Relaxed crystal structures

Co2ReTe4 (C2/m), relaxed in r2SCAN+rVV10:
{"group": "C2/m", "cell": {"a": 13.15, "b": 3.506, "c": 7.535, "beta": 111.9}, "sites": [["Co", "4i", 0.2252, 0, 0.1325], ["Re", "2a", 0, 0, 0], ["Te", "4i", 0.1213, 0, 0.7734], ["Te", "4i", 0.3703, 0, 0.7351]]}

FeRh2Te4 (C2/m), relaxed in r2SCAN+rVV10:
{"group": "C2/m", "cell": {"a": 12.838, "b": 3.764, "c": 6.859, "beta": 95.52}, "sites": [["Rh", "4i", 0.2017, 0, 0.1352], ["Fe", "2a", 0, 0, 0], ["Te", "4i", 0.1588, 0, 0.7562], ["Te", "4i", 0.4183, 0, 0.7338]]}

MgRh2Te4 (C2/m), no spin, relaxed in r2SCAN+rVV10:
{"group": "C2/m", "cell": {"a": 13.821, "b": 3.748, "c": 6.789, "beta": 91.66}, "sites": [["Rh", "4i", 0.2007, 0, 0.1364], ["Mg", "2a", 0, 0, 0], ["Te", "4i", 0.1747, 0, 0.7575], ["Te", "4i", 0.4162, 0, 0.7162]]}

FeRh2Se4 (C2/m), relaxed in r2SCAN+rVV10:
{"group": "C2/m", "cell": {"a": 12.674, "b": 3.709, "c": 6.441, "beta": 119.94}, "sites": [["Rh", "4i", 0.2563, 0, 0.2473], ["Fe", "2a", 0, 0, 0], ["Se", "4i", 0.1307, 0, 0.8024], ["Se", "4i", 0.3683, 0, 0.7004]]}

Co2FeSe4 (C2/m), relaxed in r2SCAN+rVV10:
{"group": "C2/m", "cell": {"a": 12.427, "b": 3.544, "c": 6.148, "beta": 118.8}, "sites": [["Co", "4i", 0.2556, 0, 0.2457], ["Fe", "2a", 0, 0, 0], ["Se", "4i", 0.1352, 0, 0.8059], ["Se", "4i", 0.3638, 0, 0.6932]]}

MnRh2Se4 (C2/m), relaxed in r2SCAN+rVV10:
{"group": "C2/m", "cell": {"a": 12.936, "b": 3.736, "c": 6.501, "beta": 120.07}, "sites": [["Rh", "4i", 0.2521, 0, 0.2439], ["Mn", "2a", 0, 0, 0], ["Se", "4i", 0.1355, 0, 0.8009], ["Se", "4i", 0.3652, 0, 0.6946]]}

Co2TcTe4 (C2/m), relaxed in r2SCAN+rVV10:
{"group": "C2/m", "cell": {"a": 13.063, "b": 3.614, "c": 7.488, "beta": 111.95}, "sites": [["Co", "4i", 0.2246, 0, 0.1339], ["Tc", "2a", 0, 0, 0], ["Te", "4i", 0.1225, 0, 0.7684], ["Te", "4i", 0.3732, 0, 0.7338]]}

MnRh2Te4 (C2/m), relaxed in r2SCAN+rVV10:
{"group": "C2/m", "cell": {"a": 13.226, "b": 3.757, "c": 6.787, "beta": 93.2}, "sites": [["Rh", "4i", 0.2018, 0, 0.1391], ["Mn", "2a", 0, 0, 0], ["Te", "4i", 0.1653, 0, 0.76], ["Te", "4i", 0.4198, 0, 0.7281]]}

Co2MnSe4 (C2/m), relaxed in r2SCAN+rVV10:
{"group": "C2/m", "cell": {"a": 12.658, "b": 3.607, "c": 6.228, "beta": 119}, "sites": [["Co", "4i", 0.2523, 0, 0.242], ["Mn", "2a", 0, 0, 0], ["Se", "4i", 0.1384, 0, 0.8032], ["Se", "4i", 0.3608, 0, 0.6887]]}

MgRh2Te4 (C2/m), relaxed in r2SCAN:
{"group": "C2/m", "cell": {"a": 13.886, "b": 3.763, "c": 7.007, "beta": 91.94}, "sites": [["Rh", "4i", 0.2005, 0, 0.1336], ["Mg", "2a", 0, 0, 0], ["Te", "4i", 0.1749, 0, 0.7661], ["Te", "4i", 0.4153, 0, 0.7228]]}
